Relaxed structures from a DFT study of gaseous MoF2Cl4; name: tetrachlorodifluoromolybdenum

They can include metastable forms and fragments. An ion may have rearranged or come apart. Learned potentials proposed many of the starting structures.

The neutral form of MoF2Cl4 (4 Cl, 2 F and 1 Mo atoms, singlet), relaxed in ωB97X-D3(BJ):
7
pbc="F F F"
Mo 0 -0.001 0
F -0.523 -0.112 1.745
F 0.524 0.115 -1.744
Cl 0.39 -2.227 -0.024
Cl 2.13 0.367 0.66
Cl -2.13 -0.367 -0.664
Cl -0.391 2.225 0.027

The cation of MoF2Cl4 (4 Cl, 2 F and 1 Mo atoms, charge +1, doublet), relaxed in ωB97X-D3(BJ):
7
pbc="F F F"
Mo 0.155 0.218 0.064
F -0.448 -0.035 1.743
F 0.59 0.237 -1.684
Cl -0.006 -2.155 -0.172
Cl 2.225 0.122 0.684
Cl -1.961 -0.648 -0.645
Cl -0.555 2.26 0.01

The anion of MoF2Cl4 (4 Cl, 2 F and 1 Mo atoms, charge -1, doublet), relaxed in ωB97X-D3(BJ):
7
pbc="F F F"
Mo 0 0 0
F -0.539 -0.115 1.746
F 0.544 0.125 -1.744
Cl 0.488 -2.286 -0.001
Cl 2.179 0.463 0.707
Cl -2.177 -0.471 -0.709
Cl -0.495 2.284 0
